Relaxed structures from a DFT study of the reaction BH3(g) → BH2* + H* (dissociative adsorption) at the two atoms of one dimer (bare Si and bare Si) on clean Si(001)-2×1, with one Ge atom just under the site

They can include metastable forms and reference structures, such as a clean host or a free molecule. Learned potentials proposed many of the starting structures, and made any amorphous part.

A slab (BGeH35Si111), relaxed in r2SCAN+rVV10 with the first 64 atoms held:
148
Lattice="15.3748 0 0 0 15.3748 0 0 0 25" pbc="T T F"
H 1.922 0.789 6
H 5.766 0.789 6
H 9.609 0.789 6
H 13.453 0.789 6
H 1.922 3.055 6
H 5.766 3.055 6
H 9.609 3.055 6
H 13.453 3.055 6
H 1.922 4.633 6
H 5.766 4.633 6
H 9.609 4.633 6
H 13.453 4.633 6
H 1.922 6.899 6
H 5.766 6.899 6
H 9.609 6.899 6
H 13.453 6.899 6
H 1.922 8.476 6
H 5.766 8.476 6
H 9.609 8.476 6
H 13.453 8.476 6
H 1.922 10.742 6
H 5.766 10.742 6
H 9.609 10.742 6
H 13.453 10.742 6
H 1.922 12.32 6
H 5.766 12.32 6
H 9.609 12.32 6
H 13.453 12.32 6
H 1.922 14.586 6
H 5.766 14.586 6
H 9.609 14.586 6
H 13.453 14.586 6
Si 1.922 1.922 6.968
Si 5.766 1.922 6.968
Si 9.609 1.922 6.968
Si 13.453 1.922 6.968
Si 1.922 5.766 6.968
Si 5.766 5.766 6.968
Si 9.609 5.766 6.968
Si 13.453 5.766 6.968
Si 1.922 9.609 6.968
Si 5.766 9.609 6.968
Si 9.609 9.609 6.968
Si 13.453 9.609 6.968
Si 1.922 13.453 6.968
Si 5.766 13.453 6.968
Si 9.609 13.453 6.968
Si 13.453 13.453 6.968
Si 0 1.922 8.327
Si 3.844 1.922 8.327
Si 7.687 1.922 8.327
Si 11.531 1.922 8.327
Si 0 5.766 8.327
Si 3.844 5.766 8.327
Si 7.687 5.766 8.327
Si 11.531 5.766 8.327
Si 0 9.609 8.327
Si 3.844 9.609 8.327
Si 7.687 9.609 8.327
Si 11.531 9.609 8.327
Si 0 13.453 8.327
Si 3.844 13.453 8.327
Si 7.687 13.453 8.327
Si 11.531 13.453 8.327
Si 3.863 0 9.688
Si 7.626 0 9.685
Si 11.547 0 9.686
Si 15.313 0 9.681
Si 3.902 3.841 9.679
Si 7.667 3.841 9.681
Si 11.593 3.842 9.681
Si 15.355 3.843 9.684
Si 3.86 7.689 9.686
Si 7.635 7.687 9.688
Si 11.55 7.688 9.687
Si 15.307 7.688 9.685
Si 3.906 11.532 9.681
Si 7.668 11.534 9.68
Si 11.595 11.532 9.68
Si 15.359 11.532 9.684
Si 1.892 0.001 10.941
Si 9.579 0 10.947
Si 1.949 3.843 10.939
Si 9.634 3.837 10.934
Si 1.889 7.689 10.941
Si 1.953 11.532 10.94
Si 9.635 11.538 10.93
Si 9.589 7.686 10.956
Si 5.742 0 11.148
Si 13.427 -0.001 11.139
Si 5.788 3.834 11.133
Si 13.479 3.845 11.143
Si 5.742 7.69 11.14
Si 5.793 11.536 11.137
Si 13.483 11.531 11.14
Si 13.423 7.687 11.151
Si 1.925 1.923 12.268
Si 9.617 1.923 12.273
Si 9.647 5.747 12.254
Si 1.911 5.766 12.265
Si 1.923 9.611 12.269
Si 9.639 9.627 12.255
Si 1.927 13.453 12.268
Si 9.617 13.451 12.271
Si 13.458 1.919 12.547
Si 5.723 5.756 12.526
Si 5.761 9.617 12.546
Si 13.458 13.454 12.548
Si 5.771 1.923 12.56
Si 13.444 5.76 12.56
Si 13.449 9.617 12.557
Si 5.771 13.452 12.556
Si 0.109 1.814 13.803
Si 7.804 1.794 13.815
Si 3.738 2.032 13.806
Si 11.436 2.026 13.807
Si 11.408 5.645 13.802
Si 3.719 5.655 13.802
Ge 7.773 5.777 13.803
Si 0.101 5.871 13.804
Si 0.106 9.502 13.804
Si 7.808 9.598 13.77
Si 3.737 9.721 13.807
Si 11.412 9.734 13.795
Si 3.741 13.346 13.806
Si 11.435 13.349 13.806
Si 0.111 13.557 13.802
Si 7.802 13.568 13.813
Si 2.858 0.001 14.54
Si 10.548 0 14.54
Si 0.991 3.844 14.538
Si 2.849 7.691 14.536
Si 0.995 11.528 14.539
Si 8.749 3.771 14.587
Si 8.738 11.578 14.559
Si 10.761 7.694 14.756
Si 8.417 7.719 15.027
Si 3.214 3.844 15.27
Si 10.969 3.831 15.293
Si 0.626 7.687 15.263
Si 3.219 11.534 15.269
Si 10.953 11.542 15.285
Si 0.633 15.373 15.259
Si 8.324 15.367 15.275
H 10.939 7.697 16.352
B 9.558 7.708 16.702
H 9.551 6.667 17.291
H 9.569 8.748 17.294

A slab (BGeH35Si111), relaxed in r2SCAN+rVV10 with the first 64 atoms held:
148
Lattice="15.3748 0 0 0 15.3748 0 0 0 25" pbc="T T F"
H 1.922 0.789 6
H 5.766 0.789 6
H 9.609 0.789 6
H 13.453 0.789 6
H 1.922 3.055 6
H 5.766 3.055 6
H 9.609 3.055 6
H 13.453 3.055 6
H 1.922 4.633 6
H 5.766 4.633 6
H 9.609 4.633 6
H 13.453 4.633 6
H 1.922 6.899 6
H 5.766 6.899 6
H 9.609 6.899 6
H 13.453 6.899 6
H 1.922 8.476 6
H 5.766 8.476 6
H 9.609 8.476 6
H 13.453 8.476 6
H 1.922 10.742 6
H 5.766 10.742 6
H 9.609 10.742 6
H 13.453 10.742 6
H 1.922 12.32 6
H 5.766 12.32 6
H 9.609 12.32 6
H 13.453 12.32 6
H 1.922 14.586 6
H 5.766 14.586 6
H 9.609 14.586 6
H 13.453 14.586 6
Si 1.922 1.922 6.968
Si 5.766 1.922 6.968
Si 9.609 1.922 6.968
Si 13.453 1.922 6.968
Si 1.922 5.766 6.968
Si 5.766 5.766 6.968
Si 9.609 5.766 6.968
Si 13.453 5.766 6.968
Si 1.922 9.609 6.968
Si 5.766 9.609 6.968
Si 9.609 9.609 6.968
Si 13.453 9.609 6.968
Si 1.922 13.453 6.968
Si 5.766 13.453 6.968
Si 9.609 13.453 6.968
Si 13.453 13.453 6.968
Si 0 1.922 8.327
Si 3.844 1.922 8.327
Si 7.687 1.922 8.327
Si 11.531 1.922 8.327
Si 0 5.766 8.327
Si 3.844 5.766 8.327
Si 7.687 5.766 8.327
Si 11.531 5.766 8.327
Si 0 9.609 8.327
Si 3.844 9.609 8.327
Si 7.687 9.609 8.327
Si 11.531 9.609 8.327
Si 0 13.453 8.327
Si 3.844 13.453 8.327
Si 7.687 13.453 8.327
Si 11.531 13.453 8.327
Si 3.863 0 9.688
Si 7.626 0 9.684
Si 11.547 0 9.687
Si 15.313 0 9.681
Si 3.9 3.84 9.677
Si 7.669 3.841 9.681
Si 11.591 3.842 9.683
Si 15.351 3.843 9.686
Si 3.86 7.689 9.686
Si 7.642 7.687 9.689
Si 11.555 7.688 9.686
Si 15.308 7.688 9.684
Si 3.903 11.533 9.679
Si 7.669 11.534 9.68
Si 11.593 11.533 9.682
Si 15.355 11.531 9.685
Si 1.892 -0.001 10.941
Si 9.577 0.001 10.947
Si 1.948 3.842 10.937
Si 9.633 3.837 10.939
Si 1.889 7.689 10.941
Si 1.951 11.532 10.939
Si 9.634 11.538 10.936
Si 9.596 7.685 10.958
Si 5.742 0 11.148
Si 13.428 0 11.139
Si 5.786 3.831 11.128
Si 13.477 3.847 11.146
Si 5.746 7.691 11.135
Si 5.791 11.54 11.132
Si 13.479 11.529 11.143
Si 13.427 7.686 11.152
Si 1.928 1.923 12.266
Si 9.615 1.921 12.275
Si 9.667 5.749 12.259
Si 1.913 5.764 12.264
Si 1.922 9.612 12.268
Si 9.66 9.625 12.258
Si 1.927 13.452 12.267
Si 9.615 13.453 12.273
Si 13.457 1.919 12.548
Si 5.714 5.755 12.516
Si 5.75 9.619 12.536
Si 13.459 13.454 12.547
Si 5.77 1.924 12.56
Si 13.439 5.761 12.565
Si 13.443 9.615 12.56
Si 5.771 13.451 12.558
Si 0.112 1.814 13.799
Si 7.802 1.791 13.819
Si 3.739 2.031 13.807
Si 11.436 2.023 13.808
Si 3.719 5.652 13.803
Ge 7.766 5.736 13.789
Si 11.41 5.691 13.82
Si 0.101 5.872 13.799
Si 0.103 9.504 13.801
Si 7.8 9.641 13.751
Si 3.733 9.724 13.807
Si 11.413 9.684 13.813
Si 3.74 13.345 13.807
Si 11.436 13.354 13.805
Si 0.111 13.558 13.802
Si 7.801 13.571 13.817
Si 2.855 0 14.539
Si 10.544 0 14.542
Si 0.991 3.845 14.536
Si 2.851 7.69 14.534
Si 0.994 11.528 14.539
Si 8.774 3.754 14.587
Si 8.765 11.596 14.559
Si 8.641 7.715 14.768
Si 10.965 7.691 14.99
Si 0.63 -0.001 15.259
Si 3.215 3.842 15.271
Si 10.985 3.841 15.277
Si 0.63 7.687 15.255
Si 3.219 11.535 15.271
Si 10.974 11.532 15.263
Si 8.32 15.368 15.28
H 8.418 7.724 16.355
B 9.811 7.706 16.683
H 9.785 6.664 17.274
H 9.81 8.743 17.281
